Relaxed structures: amorphous SiO2/HfO2 with an oxide layer of 75% Ca and 25% Ge

Each slab has the added oxide between SiO2 below and HfO2 above. Learned potentials melted, quenched and relaxed it. DFT then relaxed only its middle, for up to 12 steps.

A slab (Ca6Ge2Hf24O106Si24), relaxed in r2SCAN:
162
Lattice="10.5 0 0 0 10.5 0 0 0 29" pbc="T T F"
O 7.371 4.934 5.397
O 4.651 5.591 5.369
O 1.428 1.684 5.644
O 9.384 2.866 5.639
O 2.756 3.813 5.605
O 6.246 7.569 5.583
O 9.777 0.232 5.908
Si 6.162 5.963 5.886
O 4.251 1.66 6.071
Si 10.389 1.69 6.212
O 6.855 2.518 6.248
Si 8.045 3.649 6.225
Si 3.29 5.213 6.188
O 2.093 6.323 6.2
O 6.211 10.37 6.21
Si 2.782 2.344 6.293
O 8.3 8.687 6.357
O 0.492 8.458 6.547
Si 6.706 8.83 6.529
Si 5.757 1.38 6.684
Si 9.676 9.382 6.792
Si 1.117 7.121 7.238
O 6.214 5.723 7.491
O 8.59 4.231 7.665
O 3.717 4.89 7.718
O 10.267 6.33 7.724
O 10.495 1.789 7.844
O 2.528 2.356 7.912
O 6.161 8.542 8.026
O 5.701 1.542 8.297
O 9.468 9.701 8.363
O 0.676 4.146 8.529
Si 9.78 4.975 8.49
Si 5.046 5.304 8.523
O 2.06 7.514 8.509
Si 1.121 2.605 8.685
O 5.498 3.97 9.345
Si 6.222 7.895 9.485
O 5.212 6.571 9.572
Si 5.798 2.409 9.661
O 7.856 7.752 9.661
Si 9.023 8.905 9.707
O 9.374 5.352 10.006
Si 1.496 7.689 10.041
O 7.315 2.098 10.209
O 10.477 8.283 10.162
O 1.254 2.317 10.292
O 5.491 9.008 10.411
O 8.325 10.064 10.566
O 1.358 6.188 10.748
O 2.593 8.627 10.726
O 4.818 1.907 10.849
Si 7.786 0.922 11.221
Si 10.384 5.563 11.261
Ge 4.126 8.928 11.481
Si 1.269 2.908 11.849
O 0.097 4.1 11.923
O 9.059 1.445 12.054
O 6.586 0.595 12.276
Si 5.02 1.187 12.322
O 9.843 6.647 12.335
O 3.996 10.405 12.346
O 2.538 3.602 12.487
O 4.448 7.604 12.572
O 7.229 7.74 12.583
O 10.17 9.528 12.709
O 0.91 1.609 12.882
Ca 2.946 5.784 12.868
Si 10.073 0.658 13.042
Si 5.941 7.086 13.184
O 1.588 7.71 13.21
Si -0.001 7.919 13.171
O 5.561 5.551 13.408
O 4.808 2.036 13.624
Ca 7.96 9.215 14.309
O 9.422 0.662 14.517
Ca 5.679 3.726 14.598
O 9.908 7.832 14.685
O 6.045 7.878 14.711
O 1.542 5.288 15.059
Ca 1.989 2.652 15.231
O 3.603 6.726 15.437
Ca 1.707 8.181 15.363
Ca 9.759 5.099 15.542
O 10.331 2.923 15.753
O 7.609 3.586 15.842
O 3.8 4.122 15.883
Ge 4.803 7.963 15.875
Si 2.821 5.398 16.01
O 3.671 9.275 15.984
Hf 8.8 1.804 16.183
O 7.503 10.46 16.268
O 5.59 8.046 17.445
O 8.761 5.693 17.543
O 2.478 2.669 17.577
O 2.479 5.522 17.588
O 9.672 0.618 17.656
O 5.471 5.427 17.724
O 1.717 8.062 17.654
O 1.919 0.082 17.842
Hf 7.257 4.352 17.77
O 5.283 0.014 17.936
O 8.97 8.459 17.853
Hf 7.163 9.515 17.966
O 5.685 2.903 18.13
Hf 3.545 9.421 18.099
O 8.307 2.71 18.159
Hf 3.898 3.954 18.213
Hf 0.229 9.376 18.28
Hf 2.009 1.63 19.265
Hf 1.851 6.628 19.304
Hf 5.476 6.72 19.305
Hf 8.979 6.779 19.271
O 3.729 7.852 19.344
Hf 5.354 1.371 19.376
Hf 9.332 1.619 19.425
O 7.126 7.893 19.46
O 7.294 0.359 19.603
O 0.389 2.709 19.555
O 7.261 5.291 19.727
O 0.237 5.496 19.736
O 0.215 7.946 19.679
O 3.659 0.123 19.805
O 3.746 2.642 19.765
O 3.731 5.336 19.795
O 0.273 0.113 19.869
O 5.491 1.273 21.448
O 9 1.276 21.446
O 1.997 6.523 21.45
O 5.494 6.524 21.45
O 8.997 6.527 21.448
O 1.996 1.275 21.454
O 1.995 4.001 21.644
O 5.492 4.002 21.639
O 8.993 4.004 21.64
O 1.997 9.25 21.642
O 5.493 9.252 21.646
O 8.996 9.256 21.642
Hf 0.244 5.121 21.933
Hf 3.743 5.122 21.935
Hf 7.243 5.121 21.933
Hf 0.248 10.372 21.934
Hf 3.744 10.37 21.939
Hf 7.244 10.37 21.933
Hf 1.994 2.537 23.035
Hf 5.492 2.536 23.029
Hf 8.994 2.535 23.028
Hf 1.995 7.786 23.033
Hf 5.494 7.785 23.034
Hf 8.995 7.788 23.03
O 0.244 1.246 23.405
O 3.745 1.247 23.408
O 7.245 1.246 23.399
O 0.245 6.498 23.402
O 3.744 6.496 23.405
O 7.246 6.497 23.402
O 0.242 3.687 23.459
O 3.744 3.688 23.461
O 7.241 3.686 23.455
O 0.245 8.939 23.459
O 3.743 8.938 23.466
O 7.245 8.937 23.459

A slab (Ca6Ge2Hf24O106Si24), relaxed in r2SCAN:
162
Lattice="10.5 0 0 0 10.5 0 0 0 29" pbc="T T F"
O 0.847 8.879 5.186
O 0.932 1.259 5.402
O 0.265 6.257 5.513
O 2.784 7.264 5.529
Si 1.23 7.497 5.956
Si 0.783 10.255 6.037
O 1.045 3.868 6.107
O 5.348 8.243 6.138
O 8.918 4.305 6.175
O 4.71 5.647 6.266
Si 10.377 4.962 6.42
Si 4.135 7.156 6.385
Si 1.398 2.364 6.531
O 9.794 10.191 6.634
O 8.168 1.87 6.757
O 2.973 2.084 6.832
O 4.761 0.127 6.923
O 6.418 3.913 6.953
Si 7.937 3.423 7.13
O 7.31 9.97 7.138
O 2.071 10.156 7.056
Si 5.804 9.42 7.207
Si 8.584 0.428 7.381
Si 3.33 0.616 7.462
Si 5.347 4.935 7.582
O 1.03 7.616 7.586
O 0.608 2.029 7.912
O 3.703 7.353 7.944
O 10.328 5.417 7.982
O 4.253 4.157 8.491
O 5.888 6.121 8.604
O 8.192 3.64 8.704
O 5.713 8.797 8.71
Si 0.256 6.779 8.751
O 9.165 0.664 8.902
Si 4.938 7.411 9.001
O 3.46 0.611 9.069
Si 10.455 1.552 9.339
O 9.561 7.493 9.574
O 1.456 6.686 9.819
O 2.705 2.788 10.116
Si 3.936 3.83 10.057
O 1.091 0.743 10.198
Si 8.267 3.051 10.247
Si 2.641 1.202 10.323
O 9.899 2.722 10.297
O 4.159 7.418 10.417
O 7.37 1.865 10.745
Si 2.756 6.618 10.702
O 3.209 5.102 10.799
O 5.137 3.601 11.052
Si 9.508 7.427 11.196
O 8.014 4.337 11.288
O 3.415 0.842 11.719
O 9.975 5.958 11.724
O 7.984 7.71 11.681
O 0.05 8.407 11.957
O 2.385 6.985 12.22
Ca 5.861 1.843 12.321
Si 8.956 4.923 12.438
Ca 4.579 5.216 12.688
Si 1.362 8.081 12.853
O 2.172 9.438 12.886
Si 3.252 0.073 13.174
O 9.715 3.741 13.211
Si 7.394 7.344 13.157
O 5.793 7.159 13.271
O 8.104 5.869 13.544
O 4.73 10.129 13.627
O 4.379 3.265 13.78
O 2.499 1.034 14.238
O 7.689 8.501 14.247
O 7.135 1.733 14.336
O 1.023 7.489 14.314
O 3.224 5.51 14.85
Ge 9.958 3.474 14.914
Hf 5.477 8.574 14.915
O 0.032 1.793 15.06
O 3.612 8.142 15.343
Ca 8.266 10.487 15.263
Ge 2.351 6.956 15.372
Si 1.585 1.379 15.52
Hf 3.881 3.754 15.489
Si 7.082 2.567 15.698
O 8.331 3.664 15.683
O 0.264 4.696 15.746
O 5.824 3.558 16.064
O 2.317 2.681 16.188
Ca 8.304 5.944 16.201
O 6.204 7.087 16.245
O 6.299 9.861 16.206
O 1.415 0.16 16.551
O 1.554 6.85 16.878
O 7.358 1.578 16.965
Ca 0.806 3.949 17.911
O 4.374 5.527 18.011
Hf 6.121 0.118 18.081
O 9.668 5.676 18.073
Hf 5.639 7.197 18.137
O 9.822 9.039 18.127
O 4.574 9.068 18.117
O 4.898 1.733 18.177
O 10.327 1.838 18.252
Ca 5.989 3.817 18.326
Hf 0.785 0.043 18.443
Hf 0.537 7.212 18.504
O 7.066 5.904 18.724
O 6.989 8.644 18.835
O 2.605 3.495 19.135
O 1.726 8.725 19.11
O 7.678 0.494 19.41
O 2.407 0.534 19.515
O 7.748 3.497 19.492
O 1.623 5.951 19.505
Hf 3.739 2.007 19.765
Hf 9.024 2.027 19.755
Hf 3.43 5.28 19.763
Hf 8.684 5.286 19.779
Hf 8.631 9.146 19.779
Hf 3.545 9.159 19.796
O 4.483 7.244 20.137
O 9.635 7.271 20.213
O 4.875 0.175 20.292
O 10.085 0.159 20.282
O 4.833 3.752 20.323
O 10.101 3.791 20.282
O 3.575 1.988 21.918
O 8.822 1.986 21.915
O 3.57 5.48 21.92
O 8.819 5.48 21.922
O 3.573 8.979 21.922
O 8.822 8.977 21.92
O 0.848 1.982 22.115
O 6.099 1.981 22.11
O 0.845 5.481 22.124
O 6.097 5.48 22.117
O 0.848 8.979 22.118
O 6.098 8.98 22.115
Hf 4.986 0.231 22.404
Hf 10.236 0.231 22.402
Hf 4.982 3.73 22.403
Hf 10.232 3.731 22.407
Hf 4.983 7.228 22.404
Hf 10.233 7.23 22.41
Hf 2.32 1.981 23.502
Hf 7.57 1.981 23.499
Hf 2.319 5.479 23.507
Hf 7.568 5.479 23.505
Hf 2.319 8.979 23.506
Hf 7.568 8.979 23.503
O 1.173 0.232 23.928
O 3.613 0.233 23.874
O 6.423 0.232 23.928
O 8.861 0.233 23.869
O 1.17 3.729 23.934
O 3.611 3.73 23.877
O 6.42 3.729 23.928
O 8.861 3.729 23.879
O 1.17 7.232 23.938
O 3.61 7.23 23.875
O 6.42 7.231 23.931
O 8.86 7.23 23.88
